Relaxed crystal structures

Mn4Pd3Zn (Pmmm), relaxed in r2SCAN:
{"group": "Pmmm", "cell": {"a": 3.906, "b": 3.707, "c": 8.082}, "sites": [["Mn", "1b", 0.5, 0, 0], ["Mn", "1e", 0, 0.5, 0], ["Mn", "2q", 0, 0, 0.256], ["Pd", "2t", 0.5, 0.5, 0.2442], ["Zn", "1d", 0.5, 0, 0.5], ["Pd", "1g", 0, 0.5, 0.5]]}

MnPdAl (P4/mmm), relaxed in r2SCAN:
{"group": "P4/mmm", "cell": {"a": 3.153, "c": 8.812}, "sites": [["Al", "1a", 0, 0, 0], ["Mn", "2h", 0.5, 0.5, 0.1657], ["Pd", "2g", 0, 0, 0.3376], ["Al", "1d", 0.5, 0.5, 0.5]]}

Mn2Pd2ZnAl (P4/mmm), relaxed in r2SCAN:
{"group": "P4/mmm", "cell": {"a": 3.067, "c": 9.292}, "sites": [["Zn", "1a", 0, 0, 0], ["Mn", "2h", 0.5, 0.5, 0.1651], ["Pd", "2g", 0, 0, 0.3426], ["Al", "1d", 0.5, 0.5, 0.5]]}

Mn2IrPd2Zn (P4/mmm), relaxed in r2SCAN:
{"group": "P4/mmm", "cell": {"a": 3.928, "c": 10.996}, "sites": [["Mn", "2f", 0, 0.5, 0], ["Mn", "2g", 0, 0, 0.1723], ["Ir", "2h", 0.5, 0.5, 0.1574], ["Pd", "4i", 0, 0.5, 0.3416], ["Zn", "1b", 0, 0, 0.5], ["Zn", "1d", 0.5, 0.5, 0.5]]}

Mn2IrPd4Zn5 (P4/mmm), relaxed in r2SCAN:
{"group": "P4/mmm", "cell": {"a": 4.006, "c": 20.801}, "sites": [["Mn", "2f", 0, 0.5, 0], ["Mn", "2g", 0, 0, 0.085], ["Ir", "2h", 0.5, 0.5, 0.0843], ["Zn", "4i", 0, 0.5, 0.1699], ["Pd", "2g", 0, 0, 0.2526], ["Pd", "2h", 0.5, 0.5, 0.2532], ["Zn", "4i", 0, 0.5, 0.3349], ["Pd", "2g", 0, 0, 0.4173], ["Pd", "2h", 0.5, 0.5, 0.4174], ["Zn", "2e", 0, 0.5, 0.5]]}

MnPdBe (P4/mmm), relaxed in r2SCAN:
{"group": "P4/mmm", "cell": {"a": 3.931, "c": 9.609}, "sites": [["Mn", "2f", 0, 0.5, 0], ["Mn", "2g", 0, 0, 0.1955], ["Pd", "2h", 0.5, 0.5, 0.2059], ["Be", "4i", 0, 0.5, 0.3548], ["Pd", "1b", 0, 0, 0.5], ["Pd", "1d", 0.5, 0.5, 0.5]]}

Mn2IrPd2Cu (P4/mmm), relaxed in r2SCAN:
{"group": "P4/mmm", "cell": {"a": 3.893, "c": 11.005}, "sites": [["Mn", "2f", 0, 0.5, 0], ["Mn", "2g", 0, 0, 0.1733], ["Ir", "2h", 0.5, 0.5, 0.159], ["Pd", "4i", 0, 0.5, 0.341], ["Cu", "1b", 0, 0, 0.5], ["Cu", "1d", 0.5, 0.5, 0.5]]}

Mn2IrPd3Zn3 (P-1), relaxed in r2SCAN:
{"group": "P-1", "cell": {"a": 2.865, "b": 4.461, "c": 19.754, "alpha": 93.46, "beta": 90.39, "gamma": 90.45}, "sites": [["Mn", "1a", 0, 0, 0], ["Mn", "1e", 0.5, 0.5, 0], ["Mn", "2i", 0.0192, 0.6135, 0.8867], ["Ir", "2i", 0.4813, 0.8841, 0.107], ["Pd", "2i", 0.4895, 0.3351, 0.2269], ["Pd", "2i", 0.494, 0.8191, 0.3317], ["Pd", "2i", 0.4985, 0.2694, 0.4462], ["Zn", "2i", 0.0022, 0.2291, 0.5573], ["Zn", "2i", 0.0054, 0.6825, 0.6636], ["Zn", "2i", 0.0116, 0.1643, 0.7815]]}

Mn2Pd2ZnGa (P4/mmm), relaxed in r2SCAN:
{"group": "P4/mmm", "cell": {"a": 4.351, "c": 9.148}, "sites": [["Mn", "2f", 0, 0.5, 0], ["Mn", "2g", 0, 0, 0.1662], ["Ga", "2h", 0.5, 0.5, 0.1776], ["Pd", "4i", 0, 0.5, 0.3357], ["Zn", "1b", 0, 0, 0.5], ["Zn", "1d", 0.5, 0.5, 0.5]]}

Mn2IrPd2Be (P4/mmm), relaxed in r2SCAN:
{"group": "P4/mmm", "cell": {"a": 3.871, "c": 10.554}, "sites": [["Mn", "2f", 0, 0.5, 0], ["Mn", "2g", 0, 0, 0.1815], ["Ir", "2h", 0.5, 0.5, 0.1672], ["Pd", "4i", 0, 0.5, 0.365], ["Be", "1b", 0, 0, 0.5], ["Be", "1d", 0.5, 0.5, 0.5]]}
